Relaxed crystal structures

NaNi2O4 (P2/m), relaxed in r2SCAN+U:
{"group": "P2/m", "cell": {"a": 4.97, "b": 2.802, "c": 5.752, "beta": 108.2}, "sites": [["Na", "1a", 0, 0, 0], ["Ni", "1f", 0, 0.5, 0.5], ["Ni", "1g", 0.5, 0, 0.5], ["O", "2m", 0.2057, 0, 0.688], ["O", "2n", 0.263, 0.5, 0.3291]]}

SrNi4O8 (R-3m), relaxed in HSE06:
{"group": "R-3m", "cell": {"a": 5.645, "c": 17.906}, "sites": [["Sr", "3a", 0, 0, 0], ["Ni", "3b", 0, 0, 0.5], ["Ni", "9d", 0.5, 0, 0.5], ["O", "6c", 0, 0, 0.2191], ["O", "18h", 0.1552, 0.8448, 0.1119]]}
